Relaxed structures from a DFT study of Mn substituting for Rh at the Σ3 (112)[1-10] symmetric tilt grain boundary in CsCl-type RhAl

They can include metastable forms and reference structures, such as a clean host or a free molecule. Learned potentials proposed many of the starting structures, and made any amorphous part.

A slab (Al96MnRh95, net moment 4.5 μB), relaxed in r2SCAN with the first 24 atoms held:
192
Lattice="8.4246 5.159 0 -8.4246 5.159 0 0 0 41.01" pbc="T T F"
Rh -4.213 4.344 18.525
Rh 0 4.344 18.525
Rh 4.213 4.344 18.525
Rh 0 9.503 18.525
Al 0 1.785 18.557
Al -4.212 6.944 18.557
Al 0 6.944 18.557
Al 4.212 6.944 18.557
Rh -2.107 2.648 19.896
Rh 2.106 2.648 19.896
Al -6.319 5.22 19.896
Al -2.106 5.22 19.896
Al 2.106 5.22 19.896
Al 6.318 5.22 19.896
Rh -2.106 7.807 19.896
Rh 2.106 7.807 19.896
Al 0 1.784 21.236
Al -4.212 6.943 21.236
Al 0 6.943 21.236
Al 4.212 6.943 21.236
Rh -4.213 4.344 21.27
Rh 0 4.344 21.27
Rh 4.213 4.344 21.27
Rh 0 9.503 21.27
Mn 4.204 5.843 6.295
Al 4.204 3.232 6.522
Al -4.219 3.447 6.472
Al 0.021 3.441 6.513
Al -0.04 8.6 6.513
Rh -0.019 0.838 6.585
Rh -4.219 5.942 6.6
Rh 0.003 5.996 6.585
Al 2.092 1.662 7.51
Al -2.106 6.821 7.511
Al -2.066 1.706 7.575
Rh 2.19 4.285 7.615
Rh 6.218 4.287 7.615
Al 2.049 6.864 7.577
Rh -6.331 4.218 7.652
Rh -2.111 4.218 7.654
Al -0.005 5.154 8.85
Rh 0.021 2.582 8.911
Al -4.22 5.127 8.87
Al 4.204 5.128 8.899
Al 8.413 5.154 8.85
Rh -4.22 7.713 8.924
Rh -0.037 7.741 8.911
Rh 4.204 7.66 8.863
Al -2.116 3.44 10.034
Al 2.107 3.443 10.034
Al -2.122 8.602 10.034
Al 2.102 8.6 10.034
Rh -6.323 6.023 10.097
Rh -2.115 6.024 10.097
Rh 2.095 6.022 10.097
Rh 6.314 6.023 10.096
Al -0.002 1.724 11.294
Rh -4.218 4.298 11.302
Rh -0.003 4.303 11.297
Rh 4.206 4.297 11.317
Al -4.218 6.874 11.303
Al -0.01 6.883 11.294
Al 4.206 6.885 11.288
Rh -0.011 9.462 11.298
Rh -2.111 2.599 12.512
Rh 2.101 2.599 12.522
Al -6.325 5.173 12.499
Al -2.11 5.173 12.499
Al 2.098 5.172 12.504
Al 6.316 5.172 12.504
Rh -2.112 7.758 12.523
Rh 2.1 7.759 12.512
Rh -0.004 0.874 13.72
Al -4.216 3.46 13.721
Al -0.004 3.462 13.719
Al 4.208 3.459 13.729
Rh -4.216 6.033 13.726
Rh -0.005 6.033 13.72
Rh 4.208 6.035 13.719
Al -0.005 8.62 13.719
Al -2.109 1.743 14.946
Al 2.103 1.743 14.949
Rh -6.322 4.328 14.941
Rh -2.109 4.328 14.941
Rh 2.103 4.33 14.944
Rh 6.315 4.33 14.945
Al -2.109 6.902 14.949
Al 2.103 6.902 14.946
Rh -4.215 2.606 16.122
Rh -0.002 2.607 16.122
Rh 4.21 2.607 16.126
Rh -0.002 7.766 16.122
Al -0.002 0.033 16.169
Al -4.214 5.191 16.17
Al -0.003 5.192 16.169
Al 4.21 5.193 16.169
Al -2.107 3.476 17.413
Al 2.105 3.476 17.414
Rh -6.32 6.068 17.387
Rh -2.107 6.068 17.387
Rh 2.105 6.069 17.387
Rh 6.317 6.069 17.387
Al -2.107 8.635 17.414
Al 2.105 8.635 17.413
Al -2.107 3.474 22.377
Al 2.106 3.474 22.377
Rh -6.32 6.068 22.407
Rh -2.107 6.068 22.407
Rh 2.105 6.068 22.407
Rh 6.317 6.068 22.407
Al -2.107 8.633 22.377
Al 2.105 8.633 22.377
Al -0.002 0.032 23.625
Al -4.215 5.191 23.625
Al -0.002 5.191 23.625
Al 4.21 5.191 23.625
Rh -4.214 2.606 23.671
Rh -0.002 2.606 23.671
Rh 4.21 2.606 23.671
Rh -0.002 7.765 23.672
Al -2.109 1.74 24.841
Al 2.103 1.74 24.841
Al -2.109 6.899 24.841
Al 2.103 6.899 24.841
Rh -6.321 4.324 24.851
Rh -2.109 4.323 24.851
Rh 2.103 4.323 24.851
Rh 6.315 4.323 24.851
Rh -0.004 0.876 26.071
Al -4.216 3.461 26.075
Al -0.004 3.461 26.075
Al 4.208 3.461 26.075
Rh -4.216 6.035 26.071
Rh -0.004 6.035 26.071
Rh 4.208 6.035 26.071
Al -0.004 8.62 26.075
Rh -2.111 2.591 27.281
Rh 2.101 2.591 27.281
Al -6.324 5.171 27.282
Al -2.111 5.171 27.282
Al 2.101 5.171 27.282
Al 6.313 5.171 27.282
Rh -2.111 7.75 27.281
Rh 2.101 7.75 27.281
Al -0.006 1.726 28.51
Rh -4.218 4.314 28.489
Rh -0.006 4.314 28.489
Rh 4.206 4.314 28.489
Al -4.218 6.885 28.51
Al -0.006 6.885 28.51
Al 4.206 6.885 28.51
Rh -0.006 9.473 28.489
Al -2.113 3.435 29.714
Al 2.1 3.435 29.714
Rh -6.325 6.015 29.702
Rh -2.113 6.015 29.702
Rh 2.099 6.015 29.702
Rh 6.312 6.015 29.702
Al -2.113 8.594 29.714
Al 2.1 8.594 29.714
Rh -0.007 2.578 30.907
Rh 4.205 2.578 30.907
Rh -0.007 7.737 30.907
Rh 4.205 7.737 30.907
Al -4.219 5.155 30.972
Al -0.007 5.154 30.972
Al 4.205 5.155 30.972
Al 8.417 5.155 30.972
Rh -6.326 4.282 32.093
Rh -2.114 4.282 32.093
Rh 2.099 4.282 32.092
Rh 6.311 4.282 32.093
Al -2.113 1.708 32.151
Al 2.099 1.708 32.151
Al -2.113 6.867 32.151
Al 2.099 6.867 32.151
Rh -0.005 0.786 33.358
Rh -4.218 5.945 33.358
Rh -0.005 5.945 33.358
Rh 4.207 5.945 33.358
Al -4.219 3.389 33.482
Al -0.006 3.389 33.482
Al 4.206 3.389 33.482
Al -0.006 8.548 33.482
Rh -2.112 2.548 34.42
Rh 2.1 2.548 34.42
Rh -2.112 7.707 34.42
Rh 2.101 7.707 34.42
Al -6.324 5.137 34.495
Al -2.111 5.137 34.495
Al 2.101 5.137 34.495
Al 6.313 5.137 34.495

A slab (Al96MnRh95, net moment 4.2 μB), relaxed in r2SCAN with the first 24 atoms held:
192
Lattice="8.4246 5.159 0 -8.4246 5.159 0 0 0 41.01" pbc="T T F"
Rh -4.213 4.344 18.525
Rh 0 4.344 18.525
Rh 4.213 4.344 18.525
Rh 0 9.503 18.525
Al 0 1.785 18.557
Al -4.212 6.944 18.557
Al 0 6.944 18.557
Al 4.212 6.944 18.557
Rh -2.107 2.648 19.896
Rh 2.106 2.648 19.896
Al -6.319 5.22 19.896
Al -2.106 5.22 19.896
Al 2.106 5.22 19.896
Al 6.318 5.22 19.896
Rh -2.106 7.807 19.896
Rh 2.106 7.807 19.896
Al 0 1.784 21.236
Al -4.212 6.943 21.236
Al 0 6.943 21.236
Al 4.212 6.943 21.236
Rh -4.213 4.344 21.27
Rh 0 4.344 21.27
Rh 4.213 4.344 21.27
Rh 0 9.503 21.27
Al -4.217 3.412 6.513
Al -0.005 3.412 6.513
Al 4.207 3.412 6.513
Al -0.005 8.571 6.513
Rh -0.005 0.823 6.588
Rh -4.217 5.982 6.588
Rh -0.005 5.982 6.587
Rh 4.207 5.982 6.588
Al -2.112 1.665 7.526
Al 2.101 1.665 7.526
Al -2.112 6.824 7.526
Al 2.1 6.824 7.526
Rh -6.323 4.22 7.651
Rh -2.111 4.22 7.651
Rh 2.101 4.22 7.651
Rh 6.313 4.22 7.651
Rh -0.007 2.559 8.915
Al -4.219 5.144 8.858
Al -0.006 5.144 8.858
Al 4.206 5.144 8.858
Rh -4.219 7.718 8.915
Rh -0.007 7.718 8.915
Rh 4.206 7.718 8.915
Al -0.006 10.303 8.858
Al -2.113 3.431 10.038
Al 2.1 3.431 10.038
Al -2.113 8.59 10.038
Al 2.1 8.59 10.038
Rh -6.325 6.014 10.101
Rh -2.112 6.014 10.101
Rh 2.1 6.014 10.101
Rh 6.312 6.014 10.101
Al -0.006 1.714 11.295
Rh -4.218 4.293 11.304
Rh -0.006 4.293 11.304
Rh 4.206 4.293 11.304
Al -4.218 6.873 11.295
Al -0.006 6.873 11.295
Al 4.207 6.873 11.295
Rh -0.006 9.452 11.304
Rh -2.111 2.593 12.522
Rh 2.101 2.593 12.522
Al -6.323 5.165 12.501
Al -2.111 5.165 12.501
Al 2.101 5.165 12.501
Al 6.314 5.165 12.501
Rh -2.111 7.752 12.522
Rh 2.101 7.752 12.522
Rh -0.004 0.868 13.721
Al -4.216 3.455 13.721
Al -0.004 3.455 13.721
Al 4.208 3.455 13.721
Rh -4.216 6.027 13.721
Rh -0.004 6.027 13.721
Rh 4.208 6.027 13.721
Al -0.004 8.614 13.721
Al -2.109 1.738 14.948
Al 2.103 1.738 14.948
Rh -6.321 4.324 14.945
Rh -2.109 4.324 14.945
Rh 2.103 4.324 14.945
Rh 6.315 4.324 14.945
Al -2.109 6.897 14.948
Al 2.103 6.897 14.948
Rh -4.214 2.603 16.123
Rh -0.002 2.603 16.123
Rh 4.21 2.603 16.123
Rh -0.002 7.762 16.123
Al -0.002 0.03 16.169
Al -4.214 5.189 16.169
Al -0.002 5.189 16.169
Al 4.21 5.189 16.169
Al -2.107 3.474 17.413
Al 2.105 3.474 17.413
Rh -6.319 6.067 17.387
Rh -2.107 6.067 17.387
Rh 2.105 6.067 17.387
Rh 6.317 6.067 17.387
Al -2.107 8.633 17.413
Al 2.105 8.633 17.413
Al -2.107 3.473 22.377
Al 2.105 3.473 22.377
Rh -6.32 6.067 22.406
Rh -2.108 6.067 22.406
Rh 2.104 6.066 22.407
Rh 6.317 6.067 22.407
Al -2.107 8.633 22.377
Al 2.105 8.632 22.377
Al -0.003 0.029 23.625
Al -4.216 5.189 23.625
Al -0.004 5.189 23.625
Al 4.209 5.189 23.625
Rh -4.216 2.604 23.671
Rh -0.003 2.603 23.672
Rh 4.209 2.604 23.671
Rh -0.003 7.762 23.672
Al -2.111 1.737 24.841
Al 2.101 1.737 24.84
Al -2.111 6.896 24.84
Al 2.101 6.896 24.842
Rh -6.323 4.321 24.852
Rh -2.111 4.321 24.851
Rh 2.101 4.32 24.852
Rh 6.314 4.32 24.852
Rh -0.007 0.871 26.073
Al -4.219 3.456 26.072
Al -0.007 3.456 26.075
Al 4.206 3.457 26.074
Rh -4.219 6.032 26.071
Rh -0.007 6.031 26.073
Rh 4.205 6.032 26.072
Al -0.006 8.615 26.075
Rh -2.114 2.586 27.284
Rh 2.098 2.586 27.284
Al -6.326 5.165 27.279
Al -2.115 5.165 27.279
Al 2.097 5.167 27.281
Al 6.31 5.167 27.281
Rh -2.114 7.745 27.284
Rh 2.097 7.746 27.284
Al -0.011 1.719 28.508
Rh -4.222 4.306 28.484
Rh -0.011 4.306 28.494
Rh 4.202 4.309 28.491
Al -4.222 6.883 28.511
Al -0.009 6.878 28.508
Al 4.202 6.881 28.51
Rh -0.009 9.466 28.494
Al -2.121 3.434 29.725
Al 2.099 3.428 29.713
Rh -6.328 6.004 29.703
Rh -2.119 6.004 29.702
Rh 2.096 6.007 29.707
Rh 6.306 6.007 29.708
Al -2.121 8.587 29.713
Al 2.099 8.593 29.726
Rh -0.022 2.571 30.905
Rh -4.225 7.707 30.933
Rh -0.003 7.73 30.905
Rh 4.2 7.739 30.91
Al -4.225 5.148 30.96
Al -0.021 5.136 30.973
Al 4.2 5.142 30.963
Al -0.005 10.295 30.973
Al -2.122 1.705 32.142
Al 2.061 1.697 32.119
Rh -6.289 4.304 32.136
Rh -2.163 4.303 32.135
Rh 2.086 4.258 32.103
Rh 6.311 4.258 32.103
Al -2.088 6.856 32.118
Al 2.095 6.865 32.142
Rh 4.198 5.93 33.342
Rh -0.038 0.76 33.353
Rh 0.012 5.92 33.354
Al -4.225 3.294 33.481
Al 0.019 3.334 33.483
Al 4.198 3.464 33.476
Al -0.046 8.493 33.484
Mn -4.226 5.999 33.59
Rh 2.169 2.398 34.404
Rh -2.108 2.52 34.427
Rh -2.197 7.556 34.404
Rh 2.081 7.68 34.428
Al 2.112 5.115 34.491
Al 6.286 5.115 34.491
Al -6.532 5.029 34.606
Al -1.92 5.028 34.606
